Relaxed structures: Fd-3m SrPd2(110) on Fm-3m Cu(110)

2 cells of SrPd2(110) on 9 of Cu(110), with [001] along [1-1-4]; the film is strained by −3.3% and −3.3% in the plane and +3.8% along its normal. The learned potential PET-MAD placed the film on the substrate, for up to three pairs of terminations. DFT then relaxed up to 6 Å on each side of the interface, with the rest of the substrate held and the rest of the film rigid, and the same atoms of each slab alone.

The interface (90 Cu, 40 Pd and 20 Sr atoms), relaxed in r2SCAN+rVV10:
150
Lattice="2.5239 7.1388 0 -10.0957 3.5694 0 0 0 38.4" pbc="T T F"
Cu -3.782 1.783 6.506
Cu -1.258 1.783 6.506
Cu -8.83 5.352 6.506
Cu -6.306 5.352 6.506
Cu -3.782 5.352 6.506
Cu -1.258 5.352 6.506
Cu 1.266 5.352 6.506
Cu -6.306 8.921 6.506
Cu -3.782 8.921 6.506
Cu -10.092 3.568 7.642
Cu -7.568 3.568 7.642
Cu -5.044 3.568 7.642
Cu -2.52 3.568 7.642
Cu 0.004 3.568 7.642
Cu -7.568 7.137 7.642
Cu -5.044 7.137 7.642
Cu -2.52 7.137 7.642
Cu 0.004 7.137 7.642
Cu -3.781 1.785 8.939
Cu -1.257 1.785 8.939
Cu -8.829 5.354 8.939
Cu -6.305 5.354 8.939
Cu -3.781 5.354 8.939
Cu -1.257 5.354 8.939
Cu 1.267 5.354 8.939
Cu -6.305 8.924 8.939
Cu -3.781 8.924 8.939
Cu -10.094 3.569 10.174
Cu -7.57 3.569 10.174
Cu -5.046 3.569 10.174
Cu -2.523 3.569 10.174
Cu 0.001 3.569 10.174
Cu -7.57 7.139 10.174
Cu -5.046 7.139 10.174
Cu -2.523 7.139 10.174
Cu 0.001 7.139 10.174
Cu -3.786 1.785 11.412
Cu -1.262 1.785 11.412
Cu -8.834 5.354 11.412
Cu -6.31 5.354 11.412
Cu -3.786 5.354 11.412
Cu -1.262 5.354 11.412
Cu 1.262 5.354 11.412
Cu -6.31 8.924 11.412
Cu -3.786 8.923 11.412
Cu -7.577 3.566 12.671
Cu -5.043 3.568 12.659
Cu -2.518 3.573 12.676
Cu -0.001 3.57 12.679
Cu -7.579 7.136 12.676
Cu -5.054 7.14 12.658
Cu -2.52 7.142 12.671
Cu 0.007 7.137 12.691
Cu 2.516 7.141 12.691
Cu -3.764 1.781 13.93
Cu -8.847 5.333 13.946
Cu -6.315 5.337 13.923
Cu -3.784 5.371 13.921
Cu -1.252 5.376 13.946
Cu -6.335 8.927 13.929
Cu -3.787 8.924 13.911
Cu -1.263 1.783 13.964
Cu 1.26 5.356 13.965
Cu -5.019 3.553 15.139
Cu -5.08 7.156 15.137
Cu -7.585 3.536 15.182
Cu -2.498 3.621 15.174
Cu -0.002 3.57 15.187
Cu -7.602 7.087 15.176
Cu -2.514 7.173 15.184
Cu 0.016 7.144 15.253
Cu 2.504 7.135 15.253
Cu -3.678 1.841 16.442
Cu -6.293 5.254 16.424
Cu -3.807 5.454 16.419
Cu -6.425 8.867 16.439
Cu -3.786 8.925 16.423
Cu -1.256 1.808 16.507
Cu -8.854 5.266 16.498
Cu 1.252 5.333 16.507
Cu -1.246 5.443 16.498
Cu -5.014 3.501 17.588
Cu -2.599 3.816 17.612
Cu -7.5 6.891 17.616
Cu -5.084 7.213 17.584
Cu -7.745 3.326 17.657
Cu -0.001 3.569 17.652
Cu -2.357 7.379 17.661
Cu -0.05 0.078 17.872
Cu 0.046 7.065 17.87
Pd -1.726 2.098 19.031
Pd -6.51 4.859 19.048
Pd 1.724 5.044 19.031
Pd -3.603 5.837 19.037
Pd -3.788 8.923 19.21
Pd -1.364 7.86 20.07
Pd -6.209 9.994 20.069
Sr -1.002 4.966 20.227
Sr -9.101 5.751 20.234
Sr -4.234 3.602 20.519
Sr -5.867 7.109 20.512
Pd 1.261 7.141 20.468
Pd -1.945 2.196 21.825
Pd -6.946 4 21.783
Pd -3.154 6.712 21.779
Pd -8.154 8.515 21.824
Pd -0.001 3.571 23.172
Sr -9.77 4.079 23.163
Pd -2.537 4.459 23.211
Pd -5.049 5.356 23.214
Pd -7.561 6.254 23.212
Sr -0.329 6.631 23.163
Sr -4.73 2.19 23.308
Sr -5.369 8.519 23.306
Pd -1.894 2.233 24.634
Pd -6.942 4.017 24.634
Pd -3.157 6.694 24.634
Pd -8.205 8.479 24.634
Sr -4.112 3.989 26.073
Sr -0.939 4.935 26.074
Sr -9.16 5.773 26.073
Sr -5.987 6.72 26.074
Pd 1.264 7.142 26.073
Pd -1.261 8.03 26.072
Pd -3.784 8.927 26.073
Pd -6.309 9.814 26.072
Pd -1.883 2.26 27.477
Pd -6.931 4.045 27.477
Pd -3.164 6.667 27.476
Pd -8.212 8.452 27.476
Sr -4.72 2.272 28.892
Sr -9.768 4.057 28.892
Sr -0.331 6.652 28.894
Sr -5.379 8.436 28.894
Pd 0.001 3.572 28.954
Pd -2.523 4.465 28.953
Pd -5.047 5.357 28.954
Pd -7.571 6.25 28.953
Pd -1.85 2.352 30.443
Pd -6.898 4.137 30.443
Pd -3.194 6.576 30.443
Pd -8.242 8.361 30.443
Pd 1.263 7.141 31.576
Pd -1.26 8.034 31.575
Pd -3.785 8.926 31.576
Pd -6.308 9.819 31.575
Sr -4.195 3.754 31.984
Sr -0.85 5.186 31.997
Sr -9.243 5.539 31.984
Sr -5.898 6.97 31.997

The strained slab of Fd-3m SrPd2(110) alone (40 Pd and 20 Sr atoms), relaxed in r2SCAN+rVV10:
60
Lattice="2.5239 7.1388 0 -10.0957 3.5694 0 0 0 25.92" pbc="T T F"
Pd -1.896 2.211 6.504
Pd -6.946 3.997 6.506
Pd -3.148 6.709 6.506
Pd -8.193 8.492 6.507
Sr -4.148 3.875 7.446
Sr -0.896 5.044 7.453
Sr -9.196 5.663 7.456
Sr -5.944 6.825 7.463
Pd 1.264 7.137 7.931
Pd -1.26 8.03 7.93
Pd -3.784 8.922 7.931
Pd -6.308 9.815 7.932
Pd -1.861 2.313 9.204
Pd -6.909 4.098 9.205
Pd -3.182 6.609 9.205
Pd -8.23 8.394 9.206
Sr -4.711 2.281 10.578
Pd 0.003 3.568 10.643
Sr -9.76 4.065 10.58
Pd -2.521 4.461 10.643
Pd -5.045 5.353 10.643
Pd -7.569 6.246 10.643
Sr -0.331 6.641 10.581
Sr -5.378 8.427 10.583
Pd -1.889 2.23 12.037
Pd -6.937 4.015 12.037
Pd -3.153 6.692 12.037
Pd -8.2 8.476 12.037
Sr -4.108 3.986 13.476
Sr -0.934 4.932 13.476
Sr -9.156 5.771 13.476
Sr -5.982 6.717 13.476
Pd 1.268 7.139 13.476
Pd -1.256 8.027 13.475
Pd -3.78 8.924 13.476
Pd -6.304 9.812 13.475
Pd -1.879 2.258 14.88
Pd -6.927 4.042 14.88
Pd -3.16 6.664 14.879
Pd -8.208 8.449 14.879
Sr -4.715 2.27 16.295
Sr -9.763 4.054 16.295
Sr -0.327 6.649 16.297
Sr -5.375 8.434 16.297
Pd 0.006 3.569 16.357
Pd -2.518 4.463 16.356
Pd -5.042 5.354 16.357
Pd -7.566 6.247 16.356
Pd -1.845 2.349 17.846
Pd -6.893 4.134 17.846
Pd -3.19 6.573 17.846
Pd -8.238 8.358 17.846
Pd 1.267 7.138 18.979
Pd -1.256 8.031 18.978
Pd -3.781 8.923 18.979
Pd -6.304 9.816 18.978
Sr -4.19 3.752 19.387
Sr -0.845 5.183 19.4
Sr -9.238 5.536 19.387
Sr -5.893 6.968 19.4

The interface (90 Cu, 40 Pd and 20 Sr atoms), relaxed in r2SCAN+rVV10:
150
Lattice="2.5239 7.1388 0 -10.0957 3.5694 0 0 0 40.32" pbc="T T F"
Cu -3.782 1.783 7.072
Cu -1.258 1.783 7.072
Cu -8.83 5.352 7.072
Cu -6.306 5.352 7.072
Cu -3.782 5.352 7.072
Cu -1.258 5.352 7.072
Cu 1.266 5.352 7.072
Cu -6.306 8.921 7.072
Cu -3.782 8.921 7.072
Cu -10.092 3.568 8.207
Cu -7.568 3.568 8.207
Cu -5.044 3.568 8.207
Cu -2.52 3.568 8.207
Cu 0.004 3.568 8.207
Cu -7.568 7.137 8.207
Cu -5.044 7.137 8.207
Cu -2.52 7.137 8.207
Cu 0.004 7.137 8.207
Cu -3.781 1.785 9.505
Cu -1.257 1.785 9.505
Cu -8.829 5.354 9.505
Cu -6.305 5.354 9.505
Cu -3.781 5.354 9.505
Cu -1.257 5.354 9.505
Cu 1.267 5.354 9.505
Cu -6.305 8.924 9.505
Cu -3.781 8.924 9.505
Cu -10.094 3.569 10.739
Cu -7.57 3.569 10.739
Cu -5.046 3.569 10.739
Cu -2.523 3.569 10.739
Cu 0.001 3.569 10.739
Cu -7.57 7.139 10.739
Cu -5.046 7.139 10.739
Cu -2.523 7.139 10.739
Cu 0.001 7.139 10.739
Cu -3.786 1.785 11.978
Cu -1.262 1.785 11.978
Cu -8.834 5.354 11.978
Cu -6.31 5.354 11.978
Cu -3.786 5.354 11.978
Cu -1.262 5.354 11.978
Cu 1.262 5.354 11.978
Cu -6.31 8.924 11.978
Cu -3.786 8.923 11.978
Cu -7.568 3.571 13.222
Cu -5.047 3.573 13.235
Cu -2.535 3.567 13.247
Cu -0.009 3.572 13.221
Cu -7.575 7.141 13.246
Cu -5.047 7.138 13.245
Cu -0.002 7.134 13.25
Cu -7.567 10.701 13.23
Cu -2.524 7.141 13.255
Cu -3.787 1.768 14.538
Cu -1.275 1.773 14.489
Cu 1.263 5.345 14.498
Cu -8.841 5.369 14.485
Cu -6.313 5.386 14.519
Cu -3.789 5.376 14.518
Cu -1.28 5.358 14.496
Cu -6.303 8.903 14.502
Cu -3.777 8.912 14.498
Cu -7.565 3.589 15.67
Cu -5.059 3.602 15.705
Cu -0.038 3.575 15.696
Cu -7.556 10.686 15.712
Cu -2.573 3.567 15.756
Cu -7.581 7.146 15.794
Cu -2.51 7.138 15.816
Cu 0.005 7.091 15.783
Cu -5.035 7.15 15.79
Cu -1.295 1.743 16.959
Cu -1.32 5.309 17.022
Cu 1.247 5.253 17.047
Cu -8.855 5.417 17.007
Cu -6.304 8.891 17.044
Cu -3.757 8.93 16.994
Cu -3.77 1.708 17.127
Cu -3.794 5.424 17.104
Cu -6.314 5.52 17.144
Cu -7.629 3.718 18.011
Cu -0.036 3.489 18.15
Cu -5.001 3.618 18.077
Cu 2.489 7.048 18.107
Cu -2.524 3.561 18.223
Cu -0.078 6.865 18.277
Cu -2.527 7.116 18.437
Cu -5.017 7.267 18.36
Cu -7.624 7.262 18.569
Pd -1.435 1.507 19.489
Pd -3.983 9.401 19.505
Pd 1.544 5.775 20.162
Sr -5.678 5.264 20.516
Pd -6.139 8.242 20.548
Sr -8.881 4.336 20.674
Pd -1.01 6.67 20.665
Sr -3.871 2.408 20.77
Pd -3.589 7.226 20.809
Sr -0.605 3.844 20.887
Pd -7.948 7.059 22.121
Pd -1.581 0.694 22.164
Pd -6.744 2.438 22.185
Pd -2.85 5.206 22.291
Pd -7.327 4.744 23.505
Sr -6.986 9.673 23.505
Pd 0.266 2.094 23.557
Pd -2.271 2.927 23.599
Pd -4.809 3.826 23.554
Sr -5.158 6.902 23.555
Sr -1.963 7.88 23.62
Sr -0.037 5.218 23.694
Pd -1.61 0.722 25.015
Pd -6.706 2.513 25.006
Pd -2.918 5.143 25.048
Pd -7.941 6.961 24.997
Sr -3.858 2.464 26.431
Sr -0.685 3.411 26.432
Sr -8.906 4.249 26.431
Sr -5.733 5.195 26.432
Pd 1.518 5.618 26.431
Pd -1.007 6.505 26.43
Pd -3.53 7.403 26.431
Pd -6.054 8.29 26.43
Pd -1.641 0.709 27.868
Pd -6.689 2.493 27.868
Pd -2.902 5.17 27.868
Pd -7.949 6.955 27.868
Pd 0.261 2.059 29.294
Pd -2.271 2.954 29.295
Pd -4.787 3.844 29.294
Pd -7.318 4.739 29.295
Sr -0.089 5.098 29.334
Sr -5.137 6.882 29.334
Sr -1.95 7.871 29.267
Sr -6.997 9.656 29.267
Pd -1.62 0.763 30.659
Pd -6.668 2.547 30.659
Pd -2.933 5.083 30.794
Pd -7.981 6.868 30.794
Pd 1.53 5.614 31.986
Pd -1.022 6.52 31.984
Pd -3.518 7.399 31.986
Pd -6.07 8.304 31.984
Sr -3.893 2.372 32.271
Sr -8.94 4.156 32.271
Sr -0.587 3.701 32.585
Sr -5.634 5.486 32.585
Pd -1.607 0.799 33.333
Pd -6.655 2.584 33.333

The strained slab of Fd-3m SrPd2(110) alone (40 Pd and 20 Sr atoms), relaxed in r2SCAN+rVV10:
60
Lattice="2.5239 7.1388 0 -10.0957 3.5694 0 0 0 26.88" pbc="T T F"
Pd -1.607 0.813 6.539
Pd -6.655 2.598 6.539
Sr -0.592 3.684 7.305
Sr -5.64 5.469 7.305
Sr -3.891 2.385 7.606
Sr -8.939 4.169 7.606
Pd 1.527 5.624 7.896
Pd -1.02 6.525 7.897
Pd -3.521 7.409 7.896
Pd -6.068 8.31 7.897
Pd -2.939 5.075 9.093
Pd -7.987 6.86 9.093
Pd -1.618 0.78 9.207
Pd -6.666 2.564 9.207
Sr -0.089 5.103 10.536
Sr -5.137 6.888 10.536
Pd 0.256 2.055 10.591
Pd -2.274 2.949 10.591
Pd -4.792 3.84 10.591
Pd -7.322 4.734 10.591
Sr -1.951 7.869 10.598
Sr -6.999 9.653 10.598
Pd -1.644 0.705 12.015
Pd -6.692 2.49 12.015
Pd -2.905 5.173 12.014
Pd -7.952 6.958 12.014
Sr -3.861 2.468 13.432
Sr -0.687 3.414 13.433
Sr -8.908 4.253 13.432
Sr -5.735 5.199 13.433
Pd 1.515 5.622 13.432
Pd -1.009 6.509 13.431
Pd -3.532 7.406 13.432
Pd -6.057 8.294 13.431
Pd -1.643 0.712 14.87
Pd -6.691 2.497 14.87
Pd -2.904 5.174 14.869
Pd -7.952 6.959 14.869
Pd 0.259 2.063 16.295
Pd -2.273 2.958 16.296
Pd -4.789 3.848 16.295
Pd -7.321 4.742 16.296
Sr -0.091 5.101 16.335
Sr -5.139 6.886 16.335
Sr -1.952 7.875 16.268
Sr -7 9.66 16.268
Pd -1.622 0.767 17.66
Pd -6.67 2.551 17.66
Pd -2.935 5.087 17.795
Pd -7.983 6.872 17.795
Pd 1.528 5.618 18.987
Pd -1.024 6.523 18.985
Pd -3.52 7.403 18.987
Pd -6.072 8.308 18.985
Sr -3.895 2.375 19.272
Sr -8.943 4.16 19.272
Sr -0.589 3.705 19.587
Sr -5.637 5.49 19.587
Pd -1.61 0.803 20.334
Pd -6.657 2.587 20.334

The interface (90 Cu, 40 Pd and 20 Sr atoms), relaxed in r2SCAN+rVV10:
150
Lattice="2.5239 7.1388 0 -10.0957 3.5694 0 0 0 40.32" pbc="T T F"
Cu -3.782 1.783 7.213
Cu -1.258 1.783 7.213
Cu -8.83 5.352 7.213
Cu -6.306 5.352 7.213
Cu -3.782 5.352 7.213
Cu -1.258 5.352 7.213
Cu 1.266 5.352 7.213
Cu -6.306 8.921 7.213
Cu -3.782 8.921 7.213
Cu -10.092 3.568 8.348
Cu -7.568 3.568 8.348
Cu -5.044 3.568 8.348
Cu -2.52 3.568 8.348
Cu 0.004 3.568 8.348
Cu -7.568 7.137 8.348
Cu -5.044 7.137 8.348
Cu -2.52 7.137 8.348
Cu 0.004 7.137 8.348
Cu -3.781 1.785 9.646
Cu -1.257 1.785 9.646
Cu -8.829 5.354 9.646
Cu -6.305 5.354 9.646
Cu -3.781 5.354 9.646
Cu -1.257 5.354 9.646
Cu 1.267 5.354 9.646
Cu -6.305 8.924 9.646
Cu -3.781 8.924 9.646
Cu -10.094 3.569 10.881
Cu -7.57 3.569 10.881
Cu -5.046 3.569 10.881
Cu -2.523 3.569 10.881
Cu 0.001 3.569 10.881
Cu -7.57 7.139 10.881
Cu -5.046 7.139 10.881
Cu -2.523 7.139 10.881
Cu 0.001 7.139 10.881
Cu -3.786 1.785 12.119
Cu -1.262 1.785 12.119
Cu -8.834 5.354 12.119
Cu -6.31 5.354 12.119
Cu -3.786 5.354 12.119
Cu -1.262 5.354 12.119
Cu 1.262 5.354 12.119
Cu -6.31 8.924 12.119
Cu -3.786 8.923 12.119
Cu -7.572 3.565 13.404
Cu -5.055 3.571 13.381
Cu -2.526 3.573 13.384
Cu 0.004 3.568 13.383
Cu -7.561 7.139 13.38
Cu -5.043 7.145 13.405
Cu -2.524 7.146 13.362
Cu 0.001 7.14 13.363
Cu -7.568 10.703 13.359
Cu -3.784 1.805 14.64
Cu -1.258 1.799 14.632
Cu -1.262 5.343 14.634
Cu 1.267 5.337 14.636
Cu -8.823 5.359 14.635
Cu -3.789 5.354 14.638
Cu -6.306 5.356 14.654
Cu -6.293 8.914 14.674
Cu -3.794 8.936 14.676
Cu 0.005 7.14 15.819
Cu 2.515 7.127 15.805
Cu -2.503 7.157 15.814
Cu -5.062 3.571 15.888
Cu -2.519 3.566 15.913
Cu 0.001 3.577 15.908
Cu -7.546 7.142 15.886
Cu -7.598 3.565 15.966
Cu -5.007 7.151 15.97
Cu -8.889 5.368 17.131
Cu -3.717 5.354 17.134
Cu -1.268 1.824 17.183
Cu -3.801 1.858 17.213
Cu -1.243 5.321 17.184
Cu 1.291 5.283 17.198
Cu -6.302 5.366 17.153
Cu -6.252 8.837 17.308
Cu -3.824 9.015 17.314
Cu 0.014 7.137 18.184
Cu -2.527 7.188 18.167
Cu -7.554 10.658 18.153
Cu -5.022 3.754 18.331
Cu -7.584 6.977 18.339
Cu -2.514 3.553 18.468
Cu 0.006 3.592 18.46
Cu -7.67 3.75 18.544
Cu -4.923 6.972 18.575
Pd -6.319 5.379 20.079
Sr -5.854 2.167 20.529
Pd -3.815 4.5 20.462
Pd -8.771 6.373 20.52
Sr -6.751 8.648 20.518
Sr -0.961 0.888 20.595
Sr -1.504 6.428 20.644
Pd -1.248 3.654 20.703
Pd -4.508 6.716 21.849
Pd -8.101 4.124 21.866
Pd -3.185 2.373 22.076
Pd 0.681 4.925 22.096
Sr -5.388 4.059 23.343
Pd -5.039 8.992 23.307
Sr -7.213 6.796 23.364
Pd 0.014 7.221 23.386
Pd -2.541 8.046 23.354
Pd -7.534 9.95 23.358
Sr -0.29 2.291 23.5
Sr -2.219 4.995 23.504
Pd -8.163 4.086 24.8
Pd -4.435 6.77 24.797
Pd -3.185 2.274 24.852
Pd 0.677 5.023 24.858
Sr -0.928 0.549 26.248
Sr -5.976 2.333 26.248
Pd -1.25 3.643 26.246
Pd -3.773 4.54 26.247
Pd -6.297 5.428 26.246
Pd -8.821 6.325 26.247
Sr -1.578 6.741 26.247
Sr -6.625 8.526 26.247
Pd -3.145 2.308 27.684
Pd -8.193 4.093 27.684
Pd 0.64 4.985 27.684
Pd -4.408 6.77 27.684
Sr -0.328 2.252 29.127
Sr -5.375 4.037 29.127
Sr -2.183 5.041 29.127
Sr -7.23 6.826 29.127
Pd 0.01 7.217 29.086
Pd -2.514 8.109 29.087
Pd -5.038 9.002 29.086
Pd -7.562 9.894 29.087
Pd -3.168 2.241 30.5
Pd -8.216 4.025 30.5
Pd 0.665 5.055 30.5
Pd -4.383 6.839 30.5
Pd -1.251 3.648 31.764
Pd -3.776 4.54 31.763
Pd -6.299 5.432 31.764
Pd -8.824 6.325 31.763
Sr -0.884 0.676 32.295
Sr -5.932 2.461 32.295
Sr -1.622 6.617 32.297
Sr -6.67 8.402 32.297
Pd -3.136 2.338 33.197
Pd -8.184 4.123 33.197
Pd 0.628 4.955 33.2
Pd -4.42 6.74 33.2

The strained slab of Fd-3m SrPd2(110) alone (40 Pd and 20 Sr atoms), relaxed in r2SCAN+rVV10:
60
Lattice="2.5239 7.1388 0 -10.0957 3.5694 0 0 0 25.92" pbc="T T F"
Sr -0.836 0.795 6.55
Sr -5.887 2.576 6.56
Sr -1.645 6.536 6.579
Sr -6.696 8.32 6.576
Pd -1.245 3.659 6.969
Pd -3.768 4.552 6.97
Pd -6.293 5.444 6.971
Pd -8.816 6.336 6.97
Pd -3.184 2.186 8.085
Pd -8.234 3.97 8.085
Pd 0.694 5.128 8.09
Pd -4.353 6.914 8.088
Sr -0.313 2.277 9.624
Sr -5.361 4.064 9.626
Sr -2.179 5.031 9.629
Sr -7.227 6.817 9.629
Pd 0.016 7.227 9.579
Pd -2.507 8.119 9.578
Pd -5.031 9.012 9.579
Pd -7.555 9.903 9.578
Pd -3.142 2.312 11.025
Pd -8.19 4.096 11.025
Pd 0.649 5.002 11.024
Pd -4.398 6.787 11.024
Sr -0.922 0.559 12.455
Sr -5.97 2.344 12.455
Pd -1.244 3.654 12.453
Pd -3.767 4.551 12.454
Pd -6.292 5.439 12.453
Pd -8.815 6.336 12.454
Sr -1.572 6.752 12.454
Sr -6.62 8.537 12.454
Pd -3.139 2.319 13.891
Pd -8.187 4.104 13.891
Pd 0.646 4.996 13.892
Pd -4.402 6.781 13.892
Sr -0.322 2.263 15.334
Sr -5.37 4.048 15.334
Sr -2.177 5.052 15.334
Sr -7.224 6.836 15.334
Pd 0.016 7.228 15.293
Pd -2.508 8.12 15.294
Pd -5.032 9.012 15.293
Pd -7.556 9.904 15.294
Pd -3.162 2.251 16.707
Pd -8.21 4.036 16.707
Pd 0.67 5.065 16.707
Pd -4.377 6.85 16.707
Pd -1.245 3.658 17.971
Pd -3.77 4.551 17.97
Pd -6.293 5.443 17.971
Pd -8.818 6.336 17.97
Sr -0.878 0.687 18.502
Sr -5.926 2.472 18.502
Sr -1.616 6.628 18.504
Sr -6.664 8.413 18.504
Pd -3.13 2.349 19.404
Pd -8.178 4.133 19.404
Pd 0.634 4.966 19.407
Pd -4.414 6.75 19.407
